Relaxed surfaces of Hf3ZrC2 (R-3m)

Miller indices refer to the conventional cell with roughly a = 6.6 Å, c = 16.1 Å. A slab's termination, or an adsorbate's site, needn't be the most stable one. Unless it was free, the lattice is the bulk crystal's, which may come from another functional.

A (01-12) slab (12 C, 18 Hf and 6 Zr atoms), relaxed in r2SCAN with the first 12 atoms held:
36
Lattice="6.5588 0 0 0 6.5794 0 0 0 26.732" pbc="T T F"
Hf 0.062 0 12.145
Zr 3.204 0 12.167
C 1.609 1.645 12.199
Zr 0.014 3.29 12.231
C 1.609 4.935 12.199
Hf 3.155 3.29 12.252
Hf 1.59 1.729 14.455
C 3.238 3.29 14.521
C 6.518 3.29 14.521
Hf 1.59 4.85 14.455
Hf 4.886 1.729 14.587
Hf 4.886 4.85 14.587
C 4.912 1.662 7.528
C 4.912 4.918 7.528
Zr 3.337 0 7.641
Hf 6.434 0 7.681
Hf 3.402 3.29 7.712
Zr 6.453 3.29 7.684
Hf 4.887 1.576 9.85
Hf 4.887 5.003 9.85
C 3.265 0 9.887
C 6.527 0 9.895
Hf 1.625 1.555 9.923
Hf 1.625 5.025 9.923
Zr 3.254 0 16.843
C 4.869 1.634 16.831
Hf 3.333 3.29 16.811
Zr 6.455 3.29 16.825
C 4.869 4.945 16.831
Hf 6.435 0 16.868
Hf 1.582 1.509 19.038
Hf 4.851 1.54 19.042
Hf 4.851 5.039 19.042
Hf 1.582 5.07 19.038
C 3.201 0 19.233
C 6.507 0 19.21

A (0001) slab (8 C, 12 Hf and 4 Zr atoms), relaxed in r2SCAN with the first 12 atoms held:
24
Lattice="6.5794 0 0 -3.2897 5.6979 0 0 0 24.3121" pbc="T T F"
C 0 1.899 10.173
C -1.645 4.748 10.173
C 1.645 4.748 10.173
Zr 0 0 11.455
Hf -1.56 2.898 11.465
Hf 1.56 2.898 11.465
Hf 0 5.6 11.465
C 0 3.799 12.847
Zr 3.29 1.899 14.239
Hf 0 1.997 14.229
Hf -1.56 4.699 14.229
Hf 1.56 4.699 14.229
C 0 0 7.789
Hf 1.563 0.903 8.867
Hf 5.016 0.903 8.867
Zr 0 3.799 8.877
Hf 3.29 3.893 8.867
C -1.64 2.852 15.519
C 1.64 2.852 15.519
C 0 5.693 15.519
Hf 1.747 1.008 16.79
Hf 4.833 1.008 16.79
Hf 3.29 3.681 16.79
Zr 0 3.799 16.806

A (10-11) slab (8 C, 12 Hf and 4 Zr atoms), relaxed in r2SCAN with the first 12 atoms held:
24
Lattice="6.5588 0 0 -3.2588 5.692 0 0 0 24.3777" pbc="T T F"
Hf 4.927 0.946 10.059
Hf 1.631 1.053 10.135
Zr 0.055 3.771 10.148
Hf 3.197 3.753 10.135
C 1.65 2.846 11.509
Hf 0.103 1.939 12.882
Zr 3.245 1.921 12.869
Hf 1.669 4.639 12.882
Hf -1.627 4.746 12.958
C 1.65 0.945 14.193
C 0.021 3.791 14.193
C 3.3 3.791 14.193
Zr 6.473 0.05 7.484
Hf 3.373 0.066 7.534
Hf 4.919 2.732 7.534
Hf 1.633 2.856 7.601
C 0 1.901 8.821
C 3.276 1.903 8.833
C 1.651 4.747 8.821
Hf 1.665 2.837 15.424
Hf -1.622 2.935 15.526
Hf -0.053 5.641 15.526
Zr -3.193 5.654 15.577
C -1.6 4.73 16.604

A (01-15) slab (16 C, 24 Hf and 8 Zr atoms), relaxed in r2SCAN with the first 19 atoms held:
48
Lattice="6.5794 0 0 3.2897 10.8983 0 0 0 26.8896" pbc="T T F"
Hf 1.729 0.433 11.057
Hf 4.85 0.433 11.057
C 3.29 1.936 11.693
Hf 1.729 3.44 12.329
Hf 4.85 3.44 12.329
Zr 3.29 8.896 12.44
Hf 6.579 8.976 12.383
C 3.29 4.903 13.091
C 4.935 10.352 13.091
C 8.224 10.352 13.091
Zr 3.29 0.91 13.742
Hf 6.579 0.83 13.799
Hf 4.85 6.366 13.853
Hf 8.309 6.366 13.853
C 3.29 7.87 14.489
Hf 4.85 9.374 15.124
Hf 8.309 9.374 15.124
Zr 6.579 3.931 15.236
Hf 3.29 4.011 15.179
C 6.579 4.198 7.778
Hf 5.056 5.495 8.361
Hf 8.103 5.495 8.361
C 6.579 7.032 8.909
Zr 3.29 2.993 9.638
Hf 6.579 3.104 9.576
Hf 5.062 8.402 9.703
Hf 8.097 8.402 9.703
C 6.579 9.931 10.231
C 1.646 4.431 10.317
C 4.933 4.431 10.317
Hf 3.29 5.825 10.994
Zr 6.579 5.959 11.068
C 1.647 5.4 15.907
C 4.932 5.4 15.907
C 3.29 10.842 15.862
Zr 3.29 6.867 16.533
Hf 1.575 1.42 16.584
Hf 5.005 1.42 16.584
Hf 6.579 6.775 16.581
C 6.579 2.905 17.257
Hf 1.521 4.404 17.905
Hf 5.059 4.404 17.905
Zr 6.579 9.944 17.926
Hf 3.29 9.974 17.899
C 1.666 0.397 18.665
C 4.913 0.397 18.665
Hf 3.29 1.867 19.091
Zr 6.579 1.85 19.236
